Relaxed structures from a DFT study of CHCHCHCHCCH adsorbed on N/Ti-terminated TiN(100)

They can include metastable forms and reference structures, such as a clean host or a free molecule. Learned potentials proposed many of the starting structures, and made any amorphous part.

A slab (C6H5N48Ti48), relaxed in rev-vdW-DF2 with the first 48 atoms held:
107
Lattice="10.7848 0 0 -4.148 9.9552 0 0 0 22.5" pbc="T T F"
N 0.01 0 6
Ti 2.084 0.415 6
N 4.158 0.83 6
Ti 6.232 1.244 6
N 8.306 1.659 6
Ti -0.405 2.074 6
N 1.669 2.489 6
Ti 3.743 2.904 6
N 5.817 3.318 6
Ti 7.891 3.733 6
N -0.82 4.148 6
Ti 1.254 4.563 6
N 3.328 4.978 6
Ti 5.402 5.392 6
N 7.476 5.807 6
Ti -1.234 6.222 6
N 0.84 6.637 6
Ti 2.914 7.052 6
N 4.988 7.466 6
Ti 7.062 7.881 6
N -1.649 8.296 6
Ti 0.425 8.711 6
N 2.499 9.126 6
Ti 4.573 9.54 6
Ti 0.01 0 8.115
N 2.084 0.415 8.115
Ti 4.158 0.83 8.115
N 6.232 1.244 8.115
Ti 8.306 1.659 8.115
N -0.405 2.074 8.115
Ti 1.669 2.489 8.115
N 3.743 2.904 8.115
Ti 5.817 3.318 8.115
N 7.891 3.733 8.115
Ti -0.82 4.148 8.115
N 1.254 4.563 8.115
Ti 3.328 4.978 8.115
N 5.402 5.392 8.115
Ti 7.476 5.807 8.115
N -1.234 6.222 8.115
Ti 0.84 6.637 8.115
N 2.914 7.052 8.115
Ti 4.988 7.466 8.115
N 7.062 7.881 8.115
Ti -1.649 8.296 8.115
N 0.425 8.711 8.115
Ti 2.499 9.126 8.115
N 4.573 9.54 8.115
N 0.006 0.005 10.245
Ti 2.09 0.431 10.216
N 4.161 0.83 10.244
Ti 6.238 1.215 10.23
N 8.305 1.658 10.248
Ti -0.415 2.111 10.231
N 1.663 2.492 10.246
Ti 3.733 2.892 10.216
N 5.822 3.314 10.246
Ti 7.929 3.74 10.226
N -0.819 4.149 10.249
Ti 1.22 4.55 10.228
N 3.324 4.98 10.245
Ti 5.414 5.402 10.221
N 7.48 5.804 10.249
Ti -1.232 6.185 10.226
N 0.841 6.638 10.25
Ti 2.918 7.083 10.23
N 4.989 7.468 10.246
Ti 7.055 7.869 10.218
N -1.645 8.294 10.244
Ti 0.451 8.725 10.226
Ti 4.546 9.535 10.225
N 2.499 9.124 10.263
Ti 4.154 0.832 12.24
Ti 1.669 2.492 12.244
Ti 5.814 3.313 12.229
Ti 3.336 4.976 12.228
Ti 0.839 6.637 12.241
Ti 4.991 7.466 12.24
Ti -1.649 8.303 12.225
Ti -4.132 9.949 12.223
Ti 8.303 1.671 12.282
N 7.869 3.727 12.303
Ti 7.485 5.8 12.251
N -1.225 6.25 12.349
N 4.594 9.541 12.348
N 2.082 0.415 12.38
N 6.223 1.255 12.354
N -0.398 2.066 12.362
N 3.742 2.907 12.382
N 1.264 4.57 12.383
N 5.405 5.389 12.383
N 2.919 7.03 12.358
N 7.066 7.884 12.381
N 0.41 8.71 12.367
Ti 2.489 9.133 12.408
Ti -0.827 4.149 12.502
H 9.059 1.585 14.389
C -1.269 4.284 14.585
C 2.625 8.908 14.696
C 8.314 2.146 14.982
H -1.048 5.25 15.072
H 2.772 7.916 15.123
C 6.99 0.109 15.17
C 8.669 3.48 15.322
C 7.222 1.419 15.486
H 6.486 1.947 16.104
H 8.185 3.871 16.233

A slab (C6H5N48Ti48), relaxed in rev-vdW-DF2 with the first 48 atoms held:
107
Lattice="10.7848 0 0 -4.148 9.9552 0 0 0 22.5" pbc="T T F"
N 0.01 0 6
Ti 2.084 0.415 6
N 4.158 0.83 6
Ti 6.232 1.244 6
N 8.306 1.659 6
Ti -0.405 2.074 6
N 1.669 2.489 6
Ti 3.743 2.904 6
N 5.817 3.318 6
Ti 7.891 3.733 6
N -0.82 4.148 6
Ti 1.254 4.563 6
N 3.328 4.978 6
Ti 5.402 5.392 6
N 7.476 5.807 6
Ti -1.234 6.222 6
N 0.84 6.637 6
Ti 2.914 7.052 6
N 4.988 7.466 6
Ti 7.062 7.881 6
N -1.649 8.296 6
Ti 0.425 8.711 6
N 2.499 9.126 6
Ti 4.573 9.54 6
Ti 0.01 0 8.115
N 2.084 0.415 8.115
Ti 4.158 0.83 8.115
N 6.232 1.244 8.115
Ti 8.306 1.659 8.115
N -0.405 2.074 8.115
Ti 1.669 2.489 8.115
N 3.743 2.904 8.115
Ti 5.817 3.318 8.115
N 7.891 3.733 8.115
Ti -0.82 4.148 8.115
N 1.254 4.563 8.115
Ti 3.328 4.978 8.115
N 5.402 5.392 8.115
Ti 7.476 5.807 8.115
N -1.234 6.222 8.115
Ti 0.84 6.637 8.115
N 2.914 7.052 8.115
Ti 4.988 7.466 8.115
N 7.062 7.881 8.115
Ti -1.649 8.296 8.115
N 0.425 8.711 8.115
Ti 2.499 9.126 8.115
N 4.573 9.54 8.115
Ti 2.072 0.377 10.214
N 4.157 0.831 10.247
Ti 6.263 1.242 10.221
Ti -0.439 2.04 10.235
N 1.658 2.483 10.248
Ti 3.745 2.912 10.222
N 5.816 3.316 10.243
Ti 7.891 3.693 10.226
Ti 1.251 4.577 10.223
N 3.324 4.984 10.244
Ti 5.395 5.395 10.22
N 7.476 5.8 10.249
Ti -1.237 6.255 10.235
Ti 2.909 7.062 10.234
Ti 7.08 7.902 10.224
Ti 0.411 8.702 10.24
Ti 4.581 9.564 10.203
N -4.134 9.954 10.244
N 8.305 1.657 10.264
N -0.825 4.144 10.254
N 0.837 6.642 10.254
N 4.991 7.468 10.251
N -1.644 8.296 10.252
N 2.498 9.129 10.275
Ti 4.144 0.825 12.231
Ti 1.665 2.491 12.227
Ti 5.819 3.318 12.232
Ti -0.838 4.131 12.245
Ti 3.327 4.979 12.239
Ti 7.468 5.814 12.235
N 4.612 9.517 12.19
N 2.088 0.442 12.316
N 6.175 1.282 12.286
Ti 0.84 6.649 12.252
Ti 4.978 7.474 12.285
N 7.056 7.845 12.299
Ti 6.648 9.918 12.325
N -0.413 2.065 12.393
N 3.73 2.906 12.381
N 7.885 3.722 12.385
N 1.247 4.559 12.384
N 5.4 5.39 12.39
N -1.239 6.207 12.383
N 2.911 7.05 12.387
Ti -1.665 8.3 12.427
N 0.44 8.721 12.386
Ti 2.54 9.156 12.35
Ti 8.287 1.572 12.508
C 7.689 0.528 14.321
H 6.701 0.825 14.715
C -1.879 8.494 14.653
C -3.034 9.031 14.797
C 6.488 9.547 14.75
H 10.497 0.674 14.89
C 5.29 8.729 14.865
C 3.983 9.261 14.878
H 5.436 7.71 15.244
H -1.206 8.146 15.438
H 3.252 8.633 15.415

A slab (C6H5N48Ti48), relaxed in rev-vdW-DF2 with the first 48 atoms held:
107
Lattice="10.7848 0 0 -4.148 9.9552 0 0 0 22.5" pbc="T T F"
N 0.01 0 6
Ti 2.084 0.415 6
N 4.158 0.83 6
Ti 6.232 1.244 6
N 8.306 1.659 6
Ti -0.405 2.074 6
N 1.669 2.489 6
Ti 3.743 2.904 6
N 5.817 3.318 6
Ti 7.891 3.733 6
N -0.82 4.148 6
Ti 1.254 4.563 6
N 3.328 4.978 6
Ti 5.402 5.392 6
N 7.476 5.807 6
Ti -1.234 6.222 6
N 0.84 6.637 6
Ti 2.914 7.052 6
N 4.988 7.466 6
Ti 7.062 7.881 6
N -1.649 8.296 6
Ti 0.425 8.711 6
N 2.499 9.126 6
Ti 4.573 9.54 6
Ti 0.01 0 8.115
N 2.084 0.415 8.115
Ti 4.158 0.83 8.115
N 6.232 1.244 8.115
Ti 8.306 1.659 8.115
N -0.405 2.074 8.115
Ti 1.669 2.489 8.115
N 3.743 2.904 8.115
Ti 5.817 3.318 8.115
N 7.891 3.733 8.115
Ti -0.82 4.148 8.115
N 1.254 4.563 8.115
Ti 3.328 4.978 8.115
N 5.402 5.392 8.115
Ti 7.476 5.807 8.115
N -1.234 6.222 8.115
Ti 0.84 6.637 8.115
N 2.914 7.052 8.115
Ti 4.988 7.466 8.115
N 7.062 7.881 8.115
Ti -1.649 8.296 8.115
N 0.425 8.711 8.115
Ti 2.499 9.126 8.115
N 4.573 9.54 8.115
N 0.01 0.008 10.246
Ti 2.11 0.446 10.221
Ti 6.197 1.233 10.238
Ti -0.372 2.103 10.24
Ti 3.72 2.87 10.229
N 5.818 3.318 10.246
Ti 7.915 3.744 10.23
Ti 1.243 4.561 10.201
N 3.331 4.975 10.239
Ti 5.407 5.397 10.213
N 7.483 5.809 10.24
Ti -1.207 6.207 10.219
Ti 2.882 7.058 10.226
N 4.977 7.466 10.241
Ti 7.056 7.876 10.221
N -1.651 8.298 10.245
Ti 0.428 8.713 10.239
Ti 4.557 9.537 10.222
N 4.159 0.822 10.26
N 8.307 1.663 10.253
N 1.671 2.49 10.265
N -0.815 4.147 10.269
N 0.837 6.64 10.258
N 2.491 9.127 10.253
Ti 8.311 1.67 12.242
Ti 5.819 3.321 12.236
N 1.288 4.571 12.19
Ti 3.335 4.981 12.222
Ti 7.464 5.809 12.228
Ti 4.984 7.47 12.232
Ti -1.642 8.299 12.23
Ti -4.14 9.95 12.226
N 2.066 0.379 12.308
N 3.762 2.925 12.342
N -1.289 6.262 12.282
Ti 2.481 9.116 12.252
Ti 4.138 0.855 12.416
N 6.242 1.25 12.382
N -0.405 2.074 12.39
Ti 1.679 2.505 12.42
N 7.897 3.742 12.398
Ti -0.777 4.181 12.353
N 5.402 5.396 12.382
N 2.906 7.043 12.396
N 7.052 7.888 12.381
N 0.423 8.685 12.365
N 4.569 9.543 12.384
Ti 0.829 6.566 12.482
C 0.165 5.585 14.34
H 2.591 4.167 14.639
C 4.013 0.782 14.676
C 1.662 3.588 14.7
H -0.778 5.997 14.739
C 0.435 4.316 14.85
C 2.97 1.48 14.877
C 1.788 2.179 14.879
H 0.871 1.619 15.107
H 4.753 0.372 15.361
H -0.329 3.801 15.459

A slab (C6H5N48Ti48), relaxed in rev-vdW-DF2 with the first 48 atoms held:
107
Lattice="10.7848 0 0 -4.148 9.9552 0 0 0 22.5" pbc="T T F"
N 0.01 0 6
Ti 2.084 0.415 6
N 4.158 0.83 6
Ti 6.232 1.244 6
N 8.306 1.659 6
Ti -0.405 2.074 6
N 1.669 2.489 6
Ti 3.743 2.904 6
N 5.817 3.318 6
Ti 7.891 3.733 6
N -0.82 4.148 6
Ti 1.254 4.563 6
N 3.328 4.978 6
Ti 5.402 5.392 6
N 7.476 5.807 6
Ti -1.234 6.222 6
N 0.84 6.637 6
Ti 2.914 7.052 6
N 4.988 7.466 6
Ti 7.062 7.881 6
N -1.649 8.296 6
Ti 0.425 8.711 6
N 2.499 9.126 6
Ti 4.573 9.54 6
Ti 0.01 0 8.115
N 2.084 0.415 8.115
Ti 4.158 0.83 8.115
N 6.232 1.244 8.115
Ti 8.306 1.659 8.115
N -0.405 2.074 8.115
Ti 1.669 2.489 8.115
N 3.743 2.904 8.115
Ti 5.817 3.318 8.115
N 7.891 3.733 8.115
Ti -0.82 4.148 8.115
N 1.254 4.563 8.115
Ti 3.328 4.978 8.115
N 5.402 5.392 8.115
Ti 7.476 5.807 8.115
N -1.234 6.222 8.115
Ti 0.84 6.637 8.115
N 2.914 7.052 8.115
Ti 4.988 7.466 8.115
N 7.062 7.881 8.115
Ti -1.649 8.296 8.115
N 0.425 8.711 8.115
Ti 2.499 9.126 8.115
N 4.573 9.54 8.115
Ti 2.084 0.416 10.21
N 4.167 0.832 10.241
Ti 6.257 1.277 10.239
Ti -0.441 2.092 10.232
N 1.671 2.49 10.235
Ti 3.766 2.916 10.217
N 5.817 3.319 10.249
Ti 7.886 3.724 10.23
Ti 1.227 4.557 10.233
N 3.326 4.978 10.243
Ti 5.425 5.376 10.229
Ti -1.247 6.191 10.245
N 0.838 6.635 10.247
Ti 2.92 7.049 10.219
N 4.991 7.47 10.244
Ti 7.066 7.861 10.225
N -1.645 8.29 10.242
Ti 0.43 8.709 10.221
Ti 4.573 9.571 10.224
N -4.136 9.953 10.234
N 8.306 1.666 10.274
N -0.827 4.148 10.27
N 7.476 5.8 10.258
N 2.502 9.134 10.251
Ti 4.16 0.826 12.227
Ti 1.685 2.486 12.219
Ti 3.325 4.981 12.233
Ti 0.841 6.634 12.237
Ti 4.991 7.467 12.229
Ti -1.644 8.296 12.229
Ti 2.511 9.136 12.244
Ti -4.127 9.951 12.219
N -0.326 2.021 12.271
N 3.724 2.896 12.344
N 7.862 3.742 12.273
N 5.37 5.42 12.32
Ti 7.484 5.781 12.345
N -1.205 6.261 12.341
N 2.096 0.408 12.378
N 6.232 1.239 12.393
Ti 5.794 3.328 12.371
Ti -0.851 4.106 12.408
N 1.252 4.553 12.4
N 2.917 7.057 12.384
N 7.066 7.877 12.387
N 0.433 8.713 12.383
N 4.582 9.55 12.391
Ti 8.308 1.711 12.461
C 9.143 2.517 14.321
H 9.901 1.791 14.671
C 5.539 3.373 14.668
C -1.311 3.788 14.821
C 6.407 4.264 14.818
C -2.028 5.025 14.808
C 7.357 5.267 14.796
H -1.423 5.906 15.038
H 7.024 6.278 15.062
H 4.952 2.674 15.248
H -0.351 3.89 15.355

A slab (C6H5N48Ti48), relaxed in rev-vdW-DF2 with the first 48 atoms held:
107
Lattice="10.7848 0 0 -4.148 9.9552 0 0 0 22.5" pbc="T T F"
N 0.01 0 6
Ti 2.084 0.415 6
N 4.158 0.83 6
Ti 6.232 1.244 6
N 8.306 1.659 6
Ti -0.405 2.074 6
N 1.669 2.489 6
Ti 3.743 2.904 6
N 5.817 3.318 6
Ti 7.891 3.733 6
N -0.82 4.148 6
Ti 1.254 4.563 6
N 3.328 4.978 6
Ti 5.402 5.392 6
N 7.476 5.807 6
Ti -1.234 6.222 6
N 0.84 6.637 6
Ti 2.914 7.052 6
N 4.988 7.466 6
Ti 7.062 7.881 6
N -1.649 8.296 6
Ti 0.425 8.711 6
N 2.499 9.126 6
Ti 4.573 9.54 6
Ti 0.01 0 8.115
N 2.084 0.415 8.115
Ti 4.158 0.83 8.115
N 6.232 1.244 8.115
Ti 8.306 1.659 8.115
N -0.405 2.074 8.115
Ti 1.669 2.489 8.115
N 3.743 2.904 8.115
Ti 5.817 3.318 8.115
N 7.891 3.733 8.115
Ti -0.82 4.148 8.115
N 1.254 4.563 8.115
Ti 3.328 4.978 8.115
N 5.402 5.392 8.115
Ti 7.476 5.807 8.115
N -1.234 6.222 8.115
Ti 0.84 6.637 8.115
N 2.914 7.052 8.115
Ti 4.988 7.466 8.115
N 7.062 7.881 8.115
Ti -1.649 8.296 8.115
N 0.425 8.711 8.115
Ti 2.499 9.126 8.115
N 4.573 9.54 8.115
N 0.014 0 10.248
Ti 2.088 0.393 10.22
N 4.157 0.83 10.243
Ti 6.235 1.238 10.218
N 8.308 1.66 10.246
Ti -0.407 2.1 10.228
N 1.664 2.489 10.244
Ti 3.731 2.902 10.216
N 5.819 3.318 10.243
Ti 7.913 3.757 10.228
Ti 1.218 4.565 10.225
N 3.325 4.979 10.243
Ti 5.423 5.4 10.226
Ti -1.261 6.227 10.239
Ti 2.915 7.055 10.217
N 4.997 7.464 10.247
Ti 7.097 7.867 10.226
N -1.648 8.293 10.245
Ti 0.39 8.707 10.224
N 2.494 9.123 10.245
Ti 4.583 9.53 10.218
N -0.822 4.156 10.257
N 7.476 5.803 10.268
N 0.833 6.64 10.253
Ti 4.152 0.829 12.234
Ti 8.315 1.657 12.235
Ti 1.663 2.5 12.231
Ti 5.813 3.309 12.225
Ti 3.325 4.978 12.227
Ti 0.842 6.642 12.248
Ti 4.983 7.462 12.239
Ti 2.505 9.127 12.234
Ti -4.124 9.948 12.239
N 2.09 0.441 12.343
N 7.868 3.686 12.317
N -1.229 6.243 12.323
N 7.053 7.886 12.315
N 6.231 1.242 12.382
N -0.401 2.063 12.37
N 3.74 2.905 12.381
Ti -0.835 4.173 12.405
N 1.268 4.572 12.36
N 5.389 5.382 12.372
Ti 7.461 5.819 12.377
N 2.913 7.053 12.384
N 0.438 8.722 12.376
N 4.578 9.537 12.384
Ti -1.647 8.277 12.489
C -1.947 8.411 14.589
C -0.811 4.294 14.656
C -1.914 4.9 14.797
C 7.577 5.38 14.83
H 6.821 4.584 14.888
H -1.494 9.308 15.05
C 7.094 6.675 15.155
C -2.968 7.886 15.346
H -0.087 3.88 15.353
H 6.051 6.672 15.497
H -3.359 8.482 16.189
